Relaxed point defects in TiSe4Li3Tl (Pnma)

Each is one defect in a periodic cell, named by the atoms that it adds and removes. Nearby atoms may have rearranged, and its site needn't be the most stable one. Unless it was free, the lattice is the bulk crystal's, which may come from another functional.

Tl in place of one Se atom (Li24Se31Ti8Tl9, charge +1, atomic moments summing to 1.3 μB), loosely relaxed in r2SCAN+rVV10:
72
Lattice="0 8.5449 -7.6889 0 8.5449 7.6889 14.059 0 0" pbc="T T T"
Li 11.535 8.658 -6.687
Se 2.326 8.685 -6.22
Se 6.093 10.679 -5.481
Se 5.742 6.41 -5.439
Se 9.397 8.675 -5.391
Li 4.531 8.677 -5.019
Li 8.272 6.42 -4.859
Ti 8.352 10.681 -4.657
Tl 14.027 8.562 -3.936
Ti 5.7 6.475 -3.075
Li 5.868 10.678 -2.892
Li 9.463 4.403 -2.768
Li 9.522 8.442 -2.798
Li 9.523 12.919 -2.802
Se 4.597 8.523 -2.392
Se 4.599 12.833 -2.395
Se 7.941 6.463 -2.261
Se 8.33 10.681 -2.273
Se 4.635 4.52 -2.246
Tl 2.193 10.666 -2.016
Se 1.2 2.137 -1.645
Se 11.683 4.439 -1.585
Se 0.95 6.45 -1.591
Se 11.712 8.428 -1.564
Se 11.71 12.937 -1.563
Se 0.942 14.92 -1.598
Li 12.734 2.136 -1.076
Li 2.368 4.346 -1.138
Li 12.698 10.682 -0.964
Ti 12.745 6.422 -0.801
Ti 12.741 14.943 -0.802
Li 3.09 7.533 -0.709
Li 3.069 13.81 -0.73
Tl 7.07 4.306 0.005
Tl 7.072 17.051 0.003
Tl 7.036 8.614 0.061
Tl 7.036 12.751 0.06
Ti 1.256 2.137 0.733
Ti 1.424 10.682 0.869
Li 11.536 4.16 1
Li 1.14 6.38 1.062
Li 11.542 8.682 1.062
Li 11.541 12.682 1.063
Li 1.142 14.987 1.054
Se 13.057 2.136 1.544
Se 2.326 4.135 1.471
Se 2.42 8.559 1.488
Se 13.107 10.683 1.517
Se 2.42 12.808 1.483
Se 12.716 6.392 1.587
Se 12.719 14.971 1.584
Se 5.74 6.406 2.243
Se 9.395 4.141 2.294
Se 9.341 8.692 2.319
Se 6.008 10.682 2.338
Se 9.34 12.674 2.32
Li 4.532 4.138 2.671
Li 8.271 6.398 2.826
Li 4.518 8.629 2.839
Li 4.516 12.734 2.838
Ti 8.283 10.683 3.095
Tl 14.029 4.253 3.759
Tl 14.014 8.545 3.775
Tl 14.029 12.824 3.778
Ti 5.701 6.342 4.612
Li 9.46 8.415 4.919
Li 5.714 10.682 4.953
Se 7.946 6.354 5.424
Se 4.634 8.3 5.442
Se 8.269 10.682 5.472
Se 11.678 8.379 6.106
Li 2.368 8.473 6.549

Tl in place of one Se atom (Li24Se31Ti8Tl9, charge +3), loosely relaxed in r2SCAN+rVV10:
72
Lattice="0 8.5449 -7.6889 0 8.5449 7.6889 14.059 0 0" pbc="T T T"
Li 11.251 8.373 -6.73
Se 2.456 8.752 -6.347
Se 5.957 10.673 -5.45
Se 5.766 6.255 -5.287
Se 9.319 8.663 -5.282
Li 4.59 8.511 -4.868
Li 8.304 6.305 -4.778
Ti 8.256 10.691 -4.638
Tl 13.944 8.753 -3.785
Tl 14.008 12.673 -3.463
Ti 5.748 6.269 -2.922
Li 9.488 4.283 -2.798
Li 5.679 10.655 -2.807
Li 9.372 8.448 -2.723
Li 9.482 12.897 -2.741
Se 4.713 8.302 -2.278
Se 8.209 10.693 -2.277
Se 4.637 12.949 -2.255
Se 4.677 4.225 -2.122
Se 8.03 6.315 -2.144
Li 12.754 2.093 -1.84
Se 0.974 6.637 -1.752
Se 1.339 2.121 -1.659
Se 0.952 14.763 -1.606
Se 11.742 4.461 -1.528
Se 11.621 8.425 -1.496
Se 1.254 10.656 -1.488
Li 2.339 4.6 -1.355
Se 11.68 12.909 -1.447
Li 2.611 8.514 -1.005
Ti 12.822 6.496 -0.868
Li 12.781 10.654 -0.858
Li 2.563 12.842 -0.947
Ti 12.78 14.905 -0.744
Ti 2.912 2.139 0.099
Tl 6.98 4.238 0.098
Tl 6.984 8.519 0.087
Tl 7.011 12.747 0.075
Tl 7.044 16.996 0.069
Li 10.257 5.524 0.432
Li 1.359 6.457 0.93
Ti 1.326 10.661 0.891
Li 1.341 14.936 1.034
Li 11.571 8.681 1.147
Tl 13.007 3.244 1.151
Li 11.605 12.701 1.177
Se 2.344 4.076 1.319
Se 12.84 6.346 1.51
Se 2.419 8.668 1.584
Se 2.402 12.655 1.622
Se 12.841 14.992 1.632
Se 13.134 10.645 1.736
Se 9.485 4.085 2.337
Se 9.399 8.499 2.333
Se 6.139 10.614 2.342
Se 9.418 12.578 2.338
Se 5.677 6.432 2.373
Li 4.469 4.21 2.856
Li 4.556 8.702 2.922
Li 4.574 12.558 2.918
Li 8.178 6.307 2.951
Ti 8.406 10.556 3.098
Tl 0.113 8.373 3.72
Tl 0.092 12.899 3.687
Ti 5.665 6.432 4.752
Li 9.52 8.293 4.941
Li 5.926 10.619 4.919
Se 7.933 6.352 5.513
Se 4.645 8.495 5.545
Se 8.418 10.578 5.485
Se 11.755 8.357 6.163
Li 2.346 8.209 6.413

Tl in place of one Se atom (Li24Se31Ti8Tl9, charge -1, atomic moments summing to 1.1 μB), loosely relaxed in r2SCAN+rVV10:
72
Lattice="0 8.5449 -7.6889 0 8.5449 7.6889 14.059 0 0" pbc="T T T"
Tl 7.04 8.539 -7.683
Li 11.609 8.639 -6.61
Se 2.391 8.681 -6.222
Se 5.781 6.423 -5.423
Se 9.393 8.692 -5.373
Se 6.058 10.681 -5.436
Li 4.524 8.654 -4.921
Li 8.301 6.415 -4.846
Ti 8.318 10.68 -4.628
Tl 0.089 8.601 -3.858
Tl 0.104 12.743 -3.854
Ti 5.734 6.43 -3.049
Li 9.513 4.379 -2.778
Li 9.516 8.45 -2.778
Li 5.755 10.681 -2.833
Li 9.514 12.909 -2.779
Se 4.683 4.433 -2.283
Se 4.639 8.428 -2.326
Se 4.641 12.934 -2.324
Se 7.997 6.424 -2.245
Se 8.277 10.68 -2.246
Tl 1.521 10.663 -1.864
Se 1.259 2.134 -1.635
Se 0.957 6.408 -1.562
Se 11.708 8.424 -1.597
Se 11.705 12.922 -1.596
Se 0.951 14.952 -1.571
Se 11.664 4.398 -1.511
Li 2.441 4.376 -1.114
Li 12.794 2.131 -1.032
Li 12.711 10.674 -1.001
Ti 12.74 6.416 -0.819
Li 2.651 8.162 -0.823
Li 2.637 13.186 -0.837
Ti 12.734 14.937 -0.825
Tl 7.043 4.278 0.006
Tl 7.003 8.554 0.02
Tl 7.001 12.809 0.023
Ti 1.318 2.131 0.744
Ti 1.405 10.677 0.875
Li 11.566 8.686 0.999
Li 11.563 12.665 0.996
Li 11.612 4.169 1.084
Li 1.185 6.361 1.063
Li 1.178 14.994 1.055
Se 2.395 4.123 1.468
Se 13.08 10.678 1.507
Se 12.71 14.911 1.543
Se 13.119 2.129 1.563
Se 12.717 6.442 1.55
Se 2.369 8.562 1.635
Se 2.367 12.795 1.626
Se 9.392 4.123 2.315
Se 5.782 6.394 2.262
Se 9.374 8.688 2.303
Se 6.039 10.682 2.274
Se 9.374 12.676 2.305
Li 4.528 4.164 2.77
Li 8.302 6.401 2.842
Li 4.537 8.624 2.809
Li 4.533 12.739 2.809
Ti 8.308 10.682 3.056
Tl 14.004 8.544 3.756
Tl 14.012 12.818 3.759
Ti 5.735 6.39 4.639
Li 9.508 8.439 4.908
Li 5.749 10.683 4.875
Se 7.999 6.393 5.444
Se 4.683 8.388 5.406
Se 8.281 10.682 5.435
Se 11.66 8.411 6.173
Li 2.44 8.434 6.571

Tl in place of one Se atom (Li24Se31Ti8Tl9, charge -3), loosely relaxed in r2SCAN+rVV10:
72
Lattice="0 8.5449 -7.6889 0 8.5449 7.6889 14.059 0 0" pbc="T T T"
Tl 5.77 8.575 -7.501
Li 11.564 8.67 -6.548
Tl 2.834 8.811 -6.293
Se 5.792 6.296 -5.185
Se 9.396 8.616 -5.217
Se 6.088 10.655 -5.161
Li 8.306 6.38 -4.735
Li 4.792 8.514 -4.491
Ti 8.372 10.629 -4.482
Tl 0.522 8.57 -4.3
Tl 14.009 4.402 -3.867
Li 9.514 4.278 -2.771
Ti 5.794 6.235 -2.826
Li 9.51 8.395 -2.664
Li 9.451 12.952 -2.681
Li 5.779 10.643 -2.614
Se 4.643 12.952 -2.295
Se 4.707 4.205 -2.196
Se 8.088 6.277 -2.104
Se 8.32 10.68 -2.081
Se 4.756 8.26 -2.017
Se 1.192 2.27 -1.792
Se 0.908 6.49 -1.608
Se 1.295 10.758 -1.594
Se 11.693 12.946 -1.58
Se 0.946 15.025 -1.616
Se 11.652 4.415 -1.499
Se 11.667 8.434 -1.449
Li 2.436 4.494 -1.156
Li 2.414 8.498 -1.114
Li 12.827 10.674 -1.092
Li 12.801 2.167 -1.004
Li 2.458 13.011 -1.047
Ti 12.722 14.984 -0.86
Ti 12.725 6.43 -0.786
Tl 6.986 12.937 0.043
Tl 7.086 4.012 0.108
Tl 7.214 8.429 0.059
Ti 1.311 2.316 0.64
Ti 1.296 10.741 0.78
Li 1.229 14.979 0.929
Li 1.221 6.473 0.954
Li 11.584 12.757 1.006
Li 11.617 4.138 1.11
Li 11.614 8.664 1.096
Se 2.418 4.333 1.425
Se 2.328 8.716 1.486
Se 2.383 12.722 1.544
Se 12.785 14.993 1.524
Se 13.115 2.123 1.589
Se 12.792 6.407 1.604
Se 13.076 10.742 1.557
Se 5.841 6.259 2.15
Se 6.088 10.65 2.189
Se 9.409 12.659 2.322
Se 9.451 4.08 2.429
Se 9.462 8.641 2.413
Li 4.612 8.513 2.465
Li 4.461 4.059 2.797
Li 8.32 6.346 2.881
Li 4.518 12.64 2.896
Ti 8.341 10.649 3.05
Tl 0.11 4.235 3.738
Tl 14.003 8.61 3.848
Ti 5.695 6.381 4.541
Li 5.747 10.51 4.791
Se 4.426 8.334 4.984
Li 9.434 8.432 5.024
Se 7.91 6.453 5.448
Se 8.237 10.636 5.411
Se 11.643 8.474 6.174
Li 2.333 8.6 6.331

Tl in place of one Se atom (Li24Se31Ti8Tl9, charge +2, atomic moments summing to 0.8 μB), loosely relaxed in r2SCAN+rVV10:
72
Lattice="0 8.5449 -7.6889 0 8.5449 7.6889 14.059 0 0" pbc="T T T"
Li 11.379 8.387 -6.745
Se 2.345 8.592 -6.097
Se 5.907 6.344 -5.402
Se 6.089 10.633 -5.43
Se 9.444 8.721 -5.326
Li 4.592 8.545 -4.928
Li 8.438 6.337 -4.843
Ti 8.339 10.713 -4.655
Tl 14.026 8.634 -3.734
Tl 0.153 12.732 -3.551
Ti 5.835 6.342 -3.037
Li 9.486 4.237 -2.818
Li 9.481 8.46 -2.761
Li 5.795 10.624 -2.836
Li 9.565 12.932 -2.782
Se 4.733 4.357 -2.324
Se 4.733 8.324 -2.339
Se 8.33 10.704 -2.29
Se 4.673 12.865 -2.295
Se 8.108 6.337 -2.174
Se 1.219 2.131 -1.631
Se 1.007 6.494 -1.648
Se 1.021 14.871 -1.578
Li 12.734 2.125 -1.529
Se 1.318 10.646 -1.51
Se 11.756 12.899 -1.512
Se 11.63 4.455 -1.413
Se 11.634 8.357 -1.404
Li 2.525 4.399 -1.107
Li 2.619 8.451 -1.012
Li 2.587 12.882 -0.958
Li 12.837 10.632 -0.908
Ti 12.84 6.425 -0.781
Ti 12.818 14.902 -0.777
Tl 6.911 4.148 -0.038
Tl 6.952 8.514 0.005
Tl 7.047 12.734 0.007
Tl 7.055 17.023 -0.02
Li 10.017 6.038 0.329
Ti 1.528 2.125 0.743
Ti 1.36 10.662 0.868
Li 1.314 6.469 1.01
Li 11.621 12.682 1.101
Li 1.303 14.895 1.055
Li 11.659 8.689 1.185
Tl 12.248 3.335 1.438
Se 2.334 4.226 1.528
Se 12.804 6.347 1.598
Se 2.438 8.675 1.578
Se 2.417 12.654 1.625
Se 12.816 14.946 1.597
Se 13.162 10.664 1.688
Se 9.438 4.188 2.235
Se 9.406 8.466 2.235
Se 5.739 6.331 2.277
Se 6.126 10.593 2.273
Se 9.437 12.542 2.304
Li 4.514 4.101 2.805
Li 4.608 8.59 2.837
Li 4.662 12.662 2.782
Li 8.188 6.341 2.928
Ti 8.393 10.523 3.017
Tl 0.154 8.458 3.827
Tl 0.084 12.856 3.771
Ti 5.713 6.33 4.661
Li 9.552 8.27 4.874
Li 5.836 10.597 4.863
Se 4.688 8.346 5.418
Se 8.382 10.533 5.395
Se 7.982 6.327 5.469
Se 11.74 8.351 6.146
Li 2.511 8.411 6.634

Tl in place of one Se atom (Li24Se31Ti8Tl9, charge -2, atomic moments summing to 0.4 μB), loosely relaxed in r2SCAN+rVV10:
72
Lattice="0 8.5449 -7.6889 0 8.5449 7.6889 14.059 0 0" pbc="T T T"
Li 11.627 8.655 -6.588
Se 2.412 8.681 -6.227
Se 5.781 6.431 -5.436
Se 9.389 8.696 -5.367
Se 6.053 10.68 -5.431
Li 4.525 8.649 -4.913
Li 8.294 6.418 -4.841
Ti 8.311 10.679 -4.62
Tl 0.161 8.572 -3.816
Tl 0.175 12.778 -3.809
Ti 5.736 6.427 -3.047
Li 9.506 4.371 -2.786
Li 9.52 8.453 -2.772
Li 5.731 10.681 -2.825
Li 9.519 12.905 -2.772
Se 4.689 4.415 -2.277
Se 4.616 8.424 -2.321
Se 4.623 12.945 -2.321
Se 8.011 6.426 -2.239
Se 8.264 10.68 -2.239
Tl 1.545 10.668 -1.87
Se 1.27 2.133 -1.638
Se 11.719 8.426 -1.609
Se 11.716 12.922 -1.605
Se 11.64 4.378 -1.493
Se 0.951 6.363 -1.545
Se 0.948 14.991 -1.546
Li 2.458 4.367 -1.106
Li 12.811 2.132 -1.015
Li 12.763 10.675 -1.028
Li 2.572 8.197 -0.854
Li 2.562 13.153 -0.864
Ti 12.725 6.399 -0.823
Ti 12.72 14.955 -0.826
Tl 7.032 4.273 -0.019
Tl 6.974 8.554 0.025
Tl 6.978 12.811 0.036
Ti 1.332 2.131 0.746
Ti 1.42 10.677 0.85
Li 11.566 8.691 0.978
Li 11.57 12.662 0.979
Li 11.632 4.157 1.11
Li 1.173 6.346 1.074
Li 1.167 15.007 1.067
Se 2.415 4.125 1.462
Se 12.693 6.446 1.546
Se 13.09 10.675 1.488
Se 12.688 14.913 1.544
Se 13.142 2.13 1.581
Se 2.368 8.549 1.628
Se 2.366 12.804 1.623
Se 9.388 4.117 2.321
Se 5.782 6.388 2.257
Se 9.376 8.666 2.296
Se 6.016 10.684 2.259
Se 9.378 12.696 2.296
Li 4.528 4.168 2.775
Li 8.297 6.397 2.845
Li 4.53 8.62 2.807
Li 4.527 12.746 2.812
Ti 8.307 10.682 3.041
Tl 14.016 8.539 3.736
Tl 14.018 12.818 3.737
Ti 5.737 6.392 4.64
Li 9.502 8.445 4.903
Li 5.765 10.682 4.854
Se 8.006 6.39 5.448
Se 4.69 8.397 5.405
Se 8.283 10.681 5.444
Se 11.639 8.432 6.187
Li 2.458 8.442 6.579
Tl 7.034 8.546 7.679

One interstitial Li atom (Li49Se64Ti16Tl16, charge +1), relaxed in r2SCAN+rVV10:
145
Lattice="14.059 -8.5449 0 -14.059 -8.5449 0 0 -8.5449 -15.3777" pbc="T T T"
Tl 6.816 -21.4 -15.352
Tl 6.807 -17.048 -15.357
Ti 1.262 -23.497 -14.547
Ti 1.259 -14.951 -14.545
Li -2.528 -21.462 -14.427
Li -2.526 -16.987 -14.421
Li 11.504 -16.967 -14.398
Li -2.553 -12.931 -14.392
Li 1.219 -19.226 -14.302
Li 1.189 -10.678 -14.334
Se -1.03 -23.478 -13.827
Se 2.312 -21.503 -13.763
Se -1.337 -19.226 -13.838
Se -11.764 -16.959 -13.764
Se 2.311 -16.945 -13.765
Se -1.031 -14.965 -13.821
Se 2.293 -12.942 -13.767
Se -1.358 -10.675 -13.816
Se -4.719 -21.504 -13.172
Se -4.718 -16.951 -13.165
Se 9.282 -16.948 -13.191
Se -4.774 -12.962 -13.18
Se 5.66 -19.224 -13.1
Se -8.082 -14.999 -13.037
Se 5.975 -14.91 -13.037
Se 5.674 -10.683 -13.01
Li -5.805 -19.229 -12.619
Li -5.85 -10.681 -12.626
Li -9.604 -17.01 -12.453
Li 4.491 -16.967 -12.496
Li -9.562 -12.938 -12.501
Li 4.455 -12.902 -12.464
Ti -5.778 -14.968 -12.37
Ti 8.281 -14.942 -12.376
Tl -0.203 -12.819 -11.599
Tl -0.198 -8.519 -11.594
Tl -0.129 -21.328 -11.541
Tl -0.137 -17.129 -11.544
Ti 5.73 -19.225 -10.716
Li -4.457 -17.186 -10.582
Li -4.553 -12.7 -10.577
Li 9.61 -12.727 -10.588
Ti 5.821 -10.685 -10.646
Li -4.546 -8.665 -10.586
Li -8.246 -14.963 -10.414
Li 5.817 -14.95 -10.414
Se -5.69 -14.953 -9.994
Se 8.374 -14.96 -10.001
Se -6.04 -10.68 -10.01
Se 8.116 -10.687 -10.001
Se 4.717 -17.222 -9.909
Se -9.341 -12.687 -9.914
Se 4.763 -12.624 -9.723
Se 4.766 -8.749 -9.722
Se 1.198 -15.01 -9.356
Se 0.87 -10.674 -9.377
Se 1.209 -6.351 -9.353
Se 0.943 -19.224 -9.279
Se -2.449 -12.678 -9.182
Se -2.448 -8.67 -9.178
Se -2.407 -17.232 -9.101
Se 11.657 -12.677 -9.102
Li 2.322 -12.77 -9.031
Li 2.336 -8.593 -9.012
Li 2.471 -17.202 -8.792
Li -11.582 -12.698 -8.789
Li -1.299 -14.941 -8.671
Li -1.286 -6.417 -8.669
Ti -1.37 -10.675 -8.483
Ti -1.295 -19.226 -8.404
Tl -6.614 -17.052 -7.67
Tl 7.448 -12.87 -7.668
Tl -6.892 -12.793 -7.688
Tl -6.884 -8.568 -7.687
Li 4.175 -10.748 -7.64
Ti 1.355 -14.889 -6.982
Ti 1.357 -6.463 -6.976
Li 1.151 -10.675 -6.763
Li 1.339 -19.222 -6.666
Li -2.471 -12.92 -6.573
Li -2.47 -8.432 -6.57
Li -2.381 -16.959 -6.503
Li 11.675 -12.945 -6.504
Se 2.482 -12.824 -6.419
Se 2.476 -8.524 -6.401
Se 2.407 -16.871 -6.205
Se -11.649 -13.021 -6.202
Se -0.861 -14.884 -6.085
Se -1.282 -10.677 -6.1
Se -0.864 -6.468 -6.082
Se -1.177 -19.225 -6.026
Se 5.852 -10.687 -5.556
Se -7.9 -14.973 -5.489
Se 6.16 -14.935 -5.479
Se -8.257 -10.677 -5.474
Se -4.631 -12.954 -5.294
Se -4.627 -8.406 -5.286
Se -4.55 -16.945 -5.214
Se 9.509 -12.96 -5.211
Li 4.605 -8.409 -5.052
Li 4.613 -16.962 -4.987
Li 4.595 -12.962 -5.038
Li -9.441 -12.943 -4.991
Li -5.748 -10.679 -4.81
Li 8.378 -10.681 -4.786
Ti -5.687 -14.952 -4.56
Ti -5.685 -6.41 -4.553
Tl 0.098 -17.055 -3.835
Tl 0.184 -12.76 -3.828
Tl 0.183 -8.587 -3.829
Tl 0.101 -4.304 -3.835
Ti -8.36 -10.68 -3.091
Ti 5.671 -10.682 -3.145
Li 5.741 -14.947 -2.871
Li 5.736 -6.415 -2.882
Li -4.568 -12.695 -2.697
Li -4.565 -8.666 -2.69
Li 9.435 -12.714 -2.623
Li 9.434 -8.643 -2.624
Se 4.562 -12.665 -2.454
Se 4.56 -8.697 -2.464
Se -9.452 -8.679 -2.388
Se 4.606 -4.139 -2.393
Se -6.121 -10.681 -2.212
Se 7.87 -10.679 -2.199
Se -5.823 -6.431 -2.172
Se 8.231 -6.383 -2.181
Se -2.276 -12.677 -1.652
Se 1.303 -14.947 -1.551
Se -2.275 -8.677 -1.645
Se 11.723 -8.675 -1.599
Se -2.336 -4.136 -1.597
Se 0.972 -2.134 -1.565
Se 1.034 -10.679 -1.526
Se 1.299 -6.411 -1.549
Li -1.238 -14.957 -1.06
Li -1.241 -6.398 -1.056
Li 2.503 -12.721 -0.98
Li -11.574 -8.655 -1.009
Li 2.503 -8.636 -0.983
Li 2.483 -4.159 -1.012
Ti -1.262 -10.678 -0.838
Ti -1.308 -2.133 -0.823
Tl -7.182 -8.556 -0.002
Tl 6.877 -4.263 -0.009

One Li vacancy (Li47Se64Ti16Tl16, charge -1), loosely relaxed in r2SCAN+rVV10:
143
Lattice="14.059 -8.5449 0 -14.059 -8.5449 0 0 -8.5449 -15.3777" pbc="T T T"
Tl 7.03 -21.357 -15.372
Tl -7.027 -17.097 -15.372
Ti 1.302 -23.499 -14.575
Ti 1.287 -14.954 -14.559
Li -2.473 -21.465 -14.292
Li 1.252 -19.21 -14.317
Li -2.467 -16.984 -14.283
Li 11.587 -16.988 -14.291
Li -2.468 -12.924 -14.284
Li 1.252 -10.698 -14.317
Se -0.961 -23.498 -13.778
Se 2.365 -21.495 -13.834
Se -1.276 -19.225 -13.754
Se -11.692 -16.959 -13.835
Se 2.359 -16.947 -13.815
Se -0.979 -14.953 -13.78
Se 2.36 -12.962 -13.816
Se -1.276 -10.683 -13.754
Se -4.676 -21.502 -13.059
Se -8.297 -19.23 -13.128
Se 5.76 -19.223 -13.129
Se -4.678 -16.954 -13.068
Se 9.383 -16.95 -13.06
Se -7.996 -14.955 -13.123
Se 6.055 -14.954 -13.121
Se -4.68 -12.954 -13.07
Li -9.509 -16.987 -12.591
Li 4.538 -16.985 -12.587
Li -9.509 -12.922 -12.592
Li 4.539 -12.922 -12.587
Li -5.772 -19.227 -12.541
Li -5.775 -10.68 -12.543
Ti -5.734 -14.954 -12.317
Ti 8.316 -14.954 -12.313
Tl -0.012 -21.347 -11.497
Tl -0.012 -8.561 -11.498
Tl -0.056 -16.989 -11.35
Tl -0.054 -12.92 -11.351
Ti 5.729 -19.23 -10.746
Ti 5.731 -10.678 -10.745
Li -4.53 -17.197 -10.464
Li -8.286 -14.954 -10.515
Li 5.752 -14.954 -10.513
Li -4.531 -12.708 -10.468
Li 9.514 -12.717 -10.457
Li -4.545 -8.646 -10.458
Se 4.672 -17.236 -9.988
Se -9.389 -12.685 -9.992
Se 4.673 -12.672 -9.988
Se 4.671 -8.679 -9.991
Se -5.762 -14.952 -9.937
Se 8.277 -14.954 -9.932
Se -6.068 -10.676 -9.944
Se 7.993 -10.686 -9.943
Se 0.962 -19.23 -9.272
Se 1.279 -14.954 -9.261
Se 0.961 -10.68 -9.273
Se 1.284 -6.41 -9.263
Se -2.365 -17.306 -9.235
Se 11.685 -12.736 -9.207
Se -2.366 -12.601 -9.24
Se -2.374 -8.626 -9.208
Li 2.467 -17.172 -8.742
Li -11.582 -12.702 -8.74
Li 2.468 -12.737 -8.742
Li 2.476 -8.663 -8.74
Li -1.238 -6.409 -8.679
Ti -1.319 -19.26 -8.469
Ti -1.32 -10.648 -8.472
Tl -6.999 -17.088 -7.688
Tl -6.999 -12.819 -7.689
Tl 7.026 -12.816 -7.69
Tl -7.033 -8.548 -7.69
Ti 1.261 -14.954 -6.908
Ti 1.309 -6.41 -6.882
Li 1.232 -19.216 -6.667
Li -2.415 -16.902 -6.699
Li -2.417 -13.008 -6.705
Li 1.23 -10.693 -6.669
Li 11.583 -12.929 -6.609
Li -2.476 -8.434 -6.61
Se 2.348 -16.956 -6.15
Se 2.347 -12.952 -6.15
Se -1.299 -19.22 -6.081
Se -11.695 -12.949 -6.14
Se -1.301 -10.689 -6.084
Se 2.364 -8.417 -6.14
Se -0.95 -6.409 -6.073
Se -0.939 -14.953 -5.962
Se -4.636 -16.945 -5.395
Se -7.973 -14.954 -5.443
Se 6.057 -14.954 -5.429
Se -4.636 -12.963 -5.396
Se 9.386 -12.959 -5.368
Se -8.288 -10.686 -5.441
Se 5.771 -10.677 -5.442
Se -4.673 -8.404 -5.368
Li 4.529 -16.991 -4.915
Li -9.5 -12.93 -4.912
Li 4.53 -12.917 -4.916
Li -5.755 -10.697 -4.864
Li 8.304 -10.667 -4.863
Li 4.558 -8.433 -4.912
Ti -5.706 -14.954 -4.638
Ti -5.74 -6.409 -4.622
Tl 0.027 -17.093 -3.894
Tl 0.027 -12.813 -3.895
Tl -0.007 -8.576 -3.823
Tl -0.006 -4.244 -3.822
Ti -8.319 -10.687 -3.058
Ti 5.74 -10.676 -3.059
Li 5.763 -14.954 -2.829
Li -4.516 -12.714 -2.791
Li 9.514 -12.712 -2.77
Li -4.545 -8.65 -2.771
Li 9.542 -8.649 -2.79
Li 5.799 -6.409 -2.838
Se 4.672 -12.672 -2.311
Se -6.055 -10.691 -2.256
Se 8.003 -10.672 -2.256
Se -9.386 -8.691 -2.309
Se 4.676 -8.677 -2.312
Se 8.327 -6.409 -2.253
Se 4.677 -4.141 -2.312
Se -5.769 -6.409 -2.239
Se 1.279 -14.954 -1.579
Se 1.263 -6.41 -1.572
Se -2.355 -12.681 -1.507
Se 0.974 -10.661 -1.54
Se -2.371 -8.681 -1.506
Se 11.703 -8.682 -1.507
Se -2.37 -4.138 -1.507
Se 0.973 -2.158 -1.541
Li 2.476 -12.703 -1.053
Li -11.583 -8.66 -1.054
Li -1.251 -14.954 -1.004
Li 2.49 -8.634 -1.029
Li -1.258 -6.409 -0.993
Li 2.491 -4.185 -1.03
Ti -1.292 -10.681 -0.761
Ti -1.292 -2.137 -0.761
Tl 7.038 -8.537 -0.002
Tl 7.038 -4.28 -0.002
